Relaxed structures: amorphous As50Te39Se11

A learned potential made each cell by melting and quenching, and DFT then relaxed it at 0 K.

A cell of the glass, with its volume free (50 As, 11 Se and 39 Te atoms), relaxed in r2SCAN+rVV10:
100
Lattice="14.6585 0 0 0 14.6585 0 0 0 14.6585" pbc="T T T"
As 2.252 3.872 0.096
Te 0.88 9.347 0.106
As 1.869 6.848 0.155
Te 7.298 7.034 0.21
As 14.455 3.712 0.281
As 6.827 11.55 0.27
As 12.237 7.507 0.428
Te 8.532 0.996 0.768
Se 10.532 9.284 0.75
Te 5.857 13.915 0.812
Te 3.459 1.647 0.859
Te 11.111 2.366 0.901
Te 0.597 13.13 0.898
As 12.042 11.033 1.536
Se 10.505 12.804 1.503
As 13.868 0.606 1.559
As 13.903 8.512 2.002
Te 11.1 5.808 2.124
Te 3.919 9.771 2.334
Se 7.656 4.15 2.359
As 1.053 6.849 2.494
As 2.59 13.108 2.616
Te 0.113 4.468 2.815
As 7.358 7.542 2.78
As 8.352 1.989 3.215
As 9.851 7.825 3.247
As 12.048 14.629 3.25
Te 4.306 5.203 3.534
As 7.122 13.468 3.819
Te 5.956 1.142 3.946
Te 1.908 10.856 3.858
Te 1.602 0.437 4.047
As 12.029 10.457 3.961
As 5.839 10.115 4.123
As 6.855 5.509 4.155
Te 9.442 10.982 4.298
Te 13.315 12.652 4.519
Se 5.322 12.348 5.003
Te 13.268 1.61 5.121
Te 11.311 3.519 5.445
As 2.449 7.94 5.36
Te 9.186 14.06 5.556
Te 10.038 6.768 5.718
As 1.734 3.873 5.808
As 3.443 5.691 5.956
Te 4.885 8.651 6.097
As 3.042 0.201 6.215
As 3.763 2.56 6.414
As 8.217 1.667 6.454
As 8.228 8.414 6.655
Te 13.803 6.413 6.842
As 9.535 10.467 6.893
Te 0.927 8.456 7.502
As 10.317 2.374 7.597
As 6.851 4.328 7.632
As 1.111 0.362 7.734
Te 0.92 12.388 7.708
Te 7.257 11.541 7.782
Te 0.54 4.381 8.104
Te 12.863 12.435 8.177
Te 7.031 0.583 8.523
As 9.244 4.408 8.5
As 3.519 2.819 8.84
Se 6.231 6.385 8.758
As 8.433 7.443 8.955
As 5.94 2.799 9.478
Te 3.831 9.918 9.497
Te 4.324 13.361 9.458
As 2.59 0.69 9.725
Te 12.211 6.065 9.953
As 8.371 11.23 10.11
As 13.514 13.519 10.456
Te 12.556 2.01 10.596
Te 2.748 7.635 10.582
As 8.707 3.312 10.655
As 7.566 8.96 10.742
As 11.125 9.806 10.677
Te 13.368 8.393 10.875
As 2.633 11.845 10.876
Te 11.057 13.548 11.364
As 5.634 5.031 11.508
As 8.091 5.513 11.666
As 7.001 12.63 11.662
Se 9.55 8.573 12.05
As 10.717 3.134 12.091
Te 14.225 11.497 12.063
Te 2.439 3.232 12.215
Se 11.44 5.377 12.377
Te 6.142 1.554 12.542
Te 4.582 7.166 12.613
As 11.645 11.269 12.611
Se 13.87 1.421 12.767
As 5.685 10.834 12.795
As 3.57 0.953 12.992
Se 3.509 11.787 13.119
Se 8.634 12.157 13.412
As 5.827 3.87 13.742
Se 14.573 5.808 13.732
As 8.189 4.66 14.012
As 12.291 0.314 14.324

A cell of the glass, with its volume free (50 As, 11 Se and 39 Te atoms), relaxed in r2SCAN+rVV10:
100
Lattice="14.6502 0 0 0 14.6502 0 0 0 14.6502" pbc="T T T"
As 1.017 6.245 0.092
As 7.249 11.945 0.249
As 13.239 0.712 0.292
Te 1.602 10.027 0.272
As 10.106 5.56 0.405
As 10.054 3.066 0.455
As 2.623 0.747 0.666
Te 7.027 9.379 0.679
As 13.096 8.331 0.892
Te 13.682 10.897 0.983
Te 4.795 6.739 1.058
Te 11.066 14.311 1.311
Te 3.32 11.752 1.547
As 6.589 4.124 1.614
As 10.771 8.377 1.82
Se 3.744 2.399 2.054
Se 8.374 5.727 2.075
Te 7.674 1.709 2.207
Te 0.324 5.242 2.366
Se 7.91 12.796 2.423
Te 14.225 1.723 2.552
As 10.909 10.682 2.66
As 5.293 0.698 2.846
Te 0.709 13.884 3.03
As 14.058 7.633 3.091
As 4.47 9.89 3.094
As 11.763 6.764 3.503
As 8.6 10.751 3.577
Te 11.3 2.936 3.825
Se 2.481 9.214 4.331
As 12.383 10.163 4.523
Te 5.733 7.229 4.582
As 5.526 11.477 4.76
Te 9.065 4.218 4.98
As 3.558 13.008 4.997
As 5.543 1.665 5.112
Se 12.103 13.635 5.07
As 14.421 13.079 5.379
Te 7.776 0.336 5.526
As 11.409 8.14 5.493
Te 8.384 7.761 5.577
Te 13.003 4.071 5.663
As 9.06 11.94 5.714
Te 3.101 3.948 5.852
As 3.772 8.238 6.11
As 11.449 11.636 6.244
As 4.262 0.107 6.64
Te 0.651 0.476 6.799
As 2.64 11.509 6.812
Te 13.654 8.006 6.867
As 4.856 10.367 6.875
As 11.752 2.247 7.143
As 5.37 4.446 7.105
Te 8.303 9.949 7.246
As 9.449 3.204 7.375
Te 6.444 13.595 7.569
As 1.824 4.996 7.895
As 10.271 5.421 8.034
As 5.61 2.461 8.599
Te 14.264 11.652 8.774
Se 3.175 12.751 8.834
Te 7.872 6.172 8.919
Te 10.862 13.544 8.9
As 4.026 5.497 9.031
Te 12.032 8.402 9.132
As 1.007 13.856 9.095
Se 12.363 2.679 9.441
Te 1.451 2.868 9.448
Te 2.521 8.893 9.47
As 13.216 6.199 9.896
Te 9.565 0.887 10.234
As 11.238 4.698 10.206
As 5.007 9.605 10.189
As 3.955 3.314 10.284
Te 7.131 3.904 10.268
As 12.425 12.195 10.588
Te 7.256 14.354 11.266
As 2.226 5.774 11.7
Te 8.813 10.677 11.712
Te 5.526 7.663 11.901
Te 13.443 14.275 11.86
As 2.126 8.257 11.964
As 2.607 0.524 12.057
Te 4.634 11.339 12.131
Te 10.486 8.515 12.169
As 13.163 6.731 12.286
Se 14.441 8.767 12.257
Te 1.136 12.972 12.572
As 0.146 4.973 12.781
Te 8.816 6.329 12.909
As 8.608 2.563 13.182
As 10.082 13.992 13.538
Se 1.478 2.064 13.589
Se 4.361 0.172 13.676
As 7.807 0.298 13.814
Te 12.276 2.885 13.758
Se 6.725 3.947 13.84
As 4.782 9.225 13.898
As 9.541 11.621 14.042
Te 3.286 5.049 14.17

A cell of the glass, with its volume free (50 As, 11 Se and 39 Te atoms), relaxed in r2SCAN+rVV10:
100
Lattice="14.501 0 0 0 14.501 0 0 0 14.501" pbc="T T T"
Te 4.515 1.724 0.219
Te 0.613 8.397 0.191
Se 12.534 11.136 0.161
As 4.11 9.484 0.345
As 12.236 6.162 0.403
Te 9.018 13.052 0.413
Te 1.255 4.512 0.895
As 9.96 5.452 1.245
Te 7.086 1.769 1.459
As 2.542 11.063 1.465
Te 13.978 13.703 1.611
As 7.399 9.963 1.665
Te 10.462 1.397 1.802
As 13.826 9.982 1.837
As 1.511 6.846 2.175
As 1.33 0.949 2.292
Se 5.301 9.01 2.401
Te 4.228 12.851 2.473
As 7.84 12.242 2.621
Se 5.004 5.471 2.787
As 12.26 8.379 2.857
Te 10.712 3.788 3.238
As 13.715 6.379 3.152
As 11.874 14.041 3.185
As 3.705 3.526 3.383
Te 14.304 2.635 3.536
As 6.127 0.863 3.736
As 7.011 4.439 3.749
Te 9.813 11.18 4.044
Te 8.364 8.805 4.098
Te 2.489 14.078 4.222
As 2.967 8.517 4.841
As 5.518 2.901 4.985
Te 2.056 4.791 5.038
Te 0.29 11.066 5.064
Te 8.297 0.278 5.195
Te 12.935 0.827 5.202
As 12.691 9.342 5.175
As 4.627 10.258 5.504
As 6.583 12.762 5.631
Te 13.937 7.069 5.702
Se 7.386 5.726 5.796
As 9.826 5.813 5.786
As 3.906 6.467 5.906
As 6.64 9.074 6.331
As 1.491 9.376 6.675
Te 10.82 13.283 6.914
Te 10.102 8.136 7.008
Te 4.859 14.097 7.104
Se 10.397 2.099 7.339
Te 7.673 11.191 7.422
As 3.478 10.546 7.681
Te 0.92 14.081 7.752
Se 3.284 2.772 8.022
Te 10.456 4.58 8.035
As 2.567 6.671 7.963
Te 14.039 3.363 8.27
As 8.388 1.193 8.378
As 6.794 3.069 8.684
As 4.014 8.467 8.96
As 12.99 11.395 8.967
As 12.12 13.727 9.098
As 1.405 1.767 9.204
As 3.715 4.847 9.275
As 6.131 13.86 9.39
Se 7.515 6.581 9.529
As 10.674 7.507 9.549
Se 13.086 7.73 9.459
Te 0.923 12.156 9.771
Se 10.028 9.822 10.088
As 5.396 1.604 10.183
As 12.517 2.879 10.375
As 7.915 4.395 10.471
Te 4.234 12.512 10.73
As 1.738 4.9 10.812
Te 2.186 9.021 10.767
Te 9.421 1.334 10.872
As 10.457 13.364 11.003
As 13.88 0.845 11.168
As 11.969 10.749 11.151
As 5.936 7.122 11.328
As 13.257 8.646 11.674
Se 13.192 4.681 11.829
As 5.89 4.668 11.94
As 2.75 2.965 12.06
Te 6.951 1.235 12.317
Te 2.796 6.798 12.329
Te 7.276 10.369 12.259
Te 12.13 14.224 12.827
Te 11.12 7.578 12.902
Te 0.741 1.712 13.222
As 4.395 13.142 13.261
Te 7.362 7.626 13.479
Te 9.791 3.87 13.677
Te 1.972 12.181 13.659
As 12.472 3.851 13.962
Te 10.004 10.57 14.007
As 3.551 4.169 14.093
Se 6.911 4.971 14.073
As 5.823 11.191 14.245

A cell of the glass, with its volume free (50 As, 11 Se and 39 Te atoms), relaxed in r2SCAN+rVV10:
100
Lattice="14.6805 0 0 0 14.6805 0 0 0 14.6805" pbc="T T T"
Se 13.614 0.478 0.104
Te 6.655 10.383 0.123
Te 7.689 3.954 0.178
Te 0.042 8.309 0.181
Te 10.237 12.517 0.247
As 2.235 1.813 0.332
As 5.132 6.603 1.209
As 14.665 4.306 1.276
As 1.075 14.492 1.293
Te 6.591 0.111 1.804
Te 9.012 7.15 1.943
Te 9.595 0.558 2.094
Se 2.124 3.45 2.097
Te 3.614 8.405 2.399
Te 3.745 13.865 2.418
Te 12.403 9.922 2.614
As 12.612 2.872 2.654
Te 6.687 3.831 2.872
Se 14.309 6.047 2.911
Te 8.624 9.741 2.897
Te 9.97 3.117 3.126
As 6.746 6.459 3.117
Te 12.8 13.29 3.259
As 1.151 10.996 3.38
Te 13.984 1.096 4.06
As 12.541 4.915 4.121
As 14.326 9.186 4.289
Te 2.677 6.754 4.397
As 10.627 10.043 4.603
Te 3.375 0.451 4.835
As 0.023 12.585 4.909
Te 3.246 10.826 4.989
Se 6.505 12.269 5.086
As 10.484 7.667 5.23
As 8.477 13.562 5.389
Te 5.154 3.892 5.599
As 7.263 1.028 5.666
As 13.991 3.778 5.803
As 4.824 6.47 5.971
As 10.962 1.359 6.089
Te 8.989 4.628 6.093
As 13.496 10.725 6.055
As 2.974 13.016 6.414
As 2.172 4.155 6.67
Te 8.533 8.683 6.72
Se 12.076 7.7 7.099
As 8.878 2.229 7.173
Se 0.193 5.547 7.192
As 5.34 12.653 7.177
As 5.88 0.358 7.606
Te 12.325 2.973 7.62
Se 11.189 14.121 7.625
Te 0.695 9.978 7.718
As 9.103 12.94 7.686
As 3.975 5.212 7.957
Te 1.763 1.933 8.097
As 7.766 5.792 8.157
As 10.374 8.416 8.672
Se 7.672 14.392 9.061
Te 5.554 9.373 9.332
As 9.898 6.072 9.385
As 13.718 12.64 9.427
As 13.455 10.177 9.522
Te 6.966 3.696 9.594
Te 2.601 6.608 9.885
Te 3.142 12.719 9.978
As 3.163 10.117 10.144
As 1.216 3.163 10.345
As 3.703 3.313 10.603
Se 13.249 0.996 10.713
As 5.068 7.126 10.687
As 10.178 13.651 11.039
As 0.786 12.555 11.219
Te 10.609 2.85 11.252
Te 8.953 11.338 11.311
Se 4.132 1.056 11.394
Te 12.947 7.281 11.383
As 0.278 10.07 11.491
As 12.634 13.42 11.54
As 0.806 1.071 11.621
Te 8.77 6.656 11.673
As 8.295 4.069 11.806
As 4.402 10.409 12.28
As 6.244 1.498 12.445
As 13.338 4.967 12.638
Te 4.051 4.541 12.923
As 4.205 8.025 12.857
Te 12.977 10.8 13.103
As 9.375 14.389 13.244
As 0.11 2.272 13.726
As 12.327 8.231 13.733
As 9.164 10.417 13.789
Te 10.82 1.816 13.868
Te 6.269 13.881 13.899
Te 1.05 5.945 13.981
Te 2.801 13.545 14.042
As 6.354 7.849 14.128
Te 2.507 10.784 14.123
As 5.393 2.809 14.37
Se 11.986 5.17 14.48

A cell of the glass, with its volume free (50 As, 11 Se and 39 Te atoms), relaxed in r2SCAN+rVV10:
100
Lattice="14.5694 0 0 0 14.5694 0 0 0 14.5694" pbc="T T T"
Te 7.962 1.336 0.04
Te 10.355 10.304 0.047
As 10.628 1.636 0.076
Te 6.517 10.791 0.547
As 8.574 5.276 0.602
As 0.926 7.052 1.087
As 10.835 12.723 1.143
As 13.038 7.497 1.174
Se 1.916 3.775 1.598
Se 5.336 3.236 1.728
As 7.746 3.287 1.793
Te 13.769 10.873 1.757
Te 12.497 4.996 1.932
As 0.896 1.722 1.963
As 4.773 12.234 2.083
As 7.74 6.936 2.298
As 1.007 12.736 2.313
Te 2.698 10.703 2.474
Te 8.538 12.717 2.463
Te 11.072 1.222 2.694
Te 3.436 0.329 3.31
Te 3.997 5.575 3.32
As 8.569 0.604 3.389
As 9.95 7.253 3.489
As 14.511 4.761 3.67
Te 9.549 9.858 3.693
Se 14.161 2.399 3.933
As 6.887 9.509 3.872
Te 6.625 5.6 4.293
Te 5.898 11.876 4.457
Te 0.035 13.564 4.639
As 12.033 12.894 4.654
Te 3.123 7.818 4.773
Te 13.06 9.339 4.93
Se 6.148 2.187 5.193
As 10.813 4.366 5.425
As 4.716 0.283 5.626
As 2.498 1.385 5.689
As 9.344 6.327 5.728
As 8.856 14.285 5.734
As 11.239 0.409 5.907
Te 2.844 4.006 5.899
Te 13.236 5.141 6.04
Se 6.99 8.73 6.151
As 1.769 10.292 6.416
As 0.275 8.313 6.65
Te 12.108 11.286 6.733
As 7.844 1.776 6.832
As 8.494 10.393 7.046
As 4.187 7.391 7.162
As 10.809 7.642 7.299
As 3.823 9.807 7.691
Te 10.415 3.613 7.913
As 0.742 11.878 7.973
As 6.067 0.935 8.445
Te 2.526 2.674 8.371
Te 11.578 14.087 8.366
Te 13.976 0.914 8.516
Te 6.638 11.655 8.456
Te 2.987 13.199 8.467
As 5.143 3.283 8.714
Te 2.261 6.474 8.746
Se 9.249 8.836 8.758
Te 7.687 5.112 8.874
As 11.417 5.858 8.997
Te 13.623 8.733 8.963
Se 6.047 7.026 9.829
As 8.541 12.847 9.835
As 2.997 9.562 10.026
As 0.708 10.461 9.993
As 9.499 6.137 10.524
Te 7.4 0.545 10.639
As 3.765 11.885 10.62
As 4.015 6.185 10.768
Te 14.24 4.266 10.891
As 13.595 1.754 11.033
Te 10.857 1.88 11.021
As 4.385 3.737 11.021
Se 11.817 11.681 11.004
Te 2.837 0.771 11.534
As 1.684 12.962 11.481
As 10.066 10.348 12.01
Se 8.15 11.83 11.971
Te 10.234 4.262 12.243
As 0.467 7.293 12.255
As 6.372 3.534 12.538
Te 12.787 13.346 12.747
Te 12.547 7.421 13.149
As 7.019 5.837 13.262
Te 5.208 9.286 13.255
As 13.509 4.393 13.551
As 10.32 13.966 13.653
As 1.209 5.41 13.786
As 14.349 10.982 13.766
Se 1.813 12.266 13.81
Se 1.45 8.728 13.95
Te 4.048 0.634 14.031
As 4.402 3.255 14.06
Te 13.819 1.788 14.371
Te 4.914 6.828 14.48

A cell of the glass, with its volume free (50 As, 11 Se and 39 Te atoms), relaxed in r2SCAN+rVV10:
100
Lattice="14.5638 0 0 0 14.5638 0 0 0 14.5638" pbc="T T T"
As 10.169 3.874 0.031
As 3.701 6.378 0.122
As 10.97 12.11 0.155
As 10.228 6.346 0.413
As 6.655 4.454 0.507
As 0.646 11.93 0.546
Te 13.277 0.936 0.608
Te 8.75 11.018 1.005
As 12.944 8.722 1.132
As 8.832 1.012 1.219
Se 7.992 6.475 1.407
As 3.705 10.95 1.617
As 5.64 13.887 1.685
As 2.365 8.809 1.825
As 13.906 13.424 2.088
As 0.3 10.123 2.205
Te 13.114 4.451 2.258
As 4.699 1.554 2.396
Se 11.79 12.203 2.396
Te 7.449 2.841 2.54
As 7.976 13.675 2.6
Te 2.338 0.04 2.808
As 10.71 5.693 2.758
Te 11.539 8.101 3.327
Te 5.6 10.269 3.311
Te 11.714 2.05 3.447
Te 3.648 4.971 3.359
As 1.115 2.155 3.725
As 5.137 12.6 4.471
As 14.46 4.949 4.648
Te 0.453 7.479 4.706
Te 8.874 10.456 4.733
Te 1.716 10.796 4.732
Te 8.156 0.116 5.045
Te 4.91 1.512 5.092
Te 3.215 7.077 5.062
As 2.915 3.165 5.15
Se 6.811 7.132 5.352
As 12.295 5.031 5.743
As 14.424 1.462 5.835
Te 12.864 10.287 5.763
Te 13.884 12.912 5.836
As 11.297 13.61 5.787
As 12.176 2.525 5.964
As 8.906 8.096 6.069
As 3.467 12.034 6.205
As 7.004 12.575 6.165
Se 8.995 4.121 6.292
As 6.732 5.01 6.542
As 10.623 11.341 6.583
Se 4.8 10.221 7.069
As 0.948 2.91 7.543
As 2.909 8.904 7.81
Te 6.039 14.373 8.041
Te 3.817 5.134 8.137
Te 10.86 0.003 8.214
Te 12.663 5.812 8.261
As 2.139 0.859 8.363
Te 8.131 8.88 8.444
As 4.968 2.765 8.636
As 9.455 4.539 8.62
As 0.491 6.933 8.581
As 7.195 5.711 8.927
As 10.576 9.457 9.034
As 1.819 10.661 9.233
Te 13.562 2.566 9.324
Te 14.146 9.284 9.382
As 4.487 12.891 9.497
As 0.123 0.205 9.676
Se 8.579 2.563 9.713
Te 8.405 12.815 9.677
As 4.231 8.183 9.835
Te 12.171 12.719 9.804
As 3.236 2.019 10.238
As 6.52 3.72 10.297
As 3.313 5.976 10.578
Se 0.927 5.941 10.736
As 10.206 11.202 10.763
Te 6.24 11.401 10.847
Te 11.307 7.69 10.967
Se 3.088 9.88 11.145
As 4.522 0.119 11.238
Te 11.389 1.204 11.81
Te 8.9 6.892 11.913
As 0.739 0.875 11.985
Te 2.483 13.531 12.535
Te 11.891 3.808 12.618
Te 5.524 6.935 12.791
As 13.297 14.265 12.888
Te 14.153 10.64 12.993
Te 8.294 9.584 13.124
Se 8.112 3.715 13.327
Te 4.574 2.507 13.804
Te 2.411 4.276 13.842
As 11.797 9.887 13.781
Te 6.983 0.149 14.1
Se 2.153 8.106 14.106
Se 4.841 10.782 14.066
Te 13.446 6.49 14.504
As 6.184 8.797 14.552
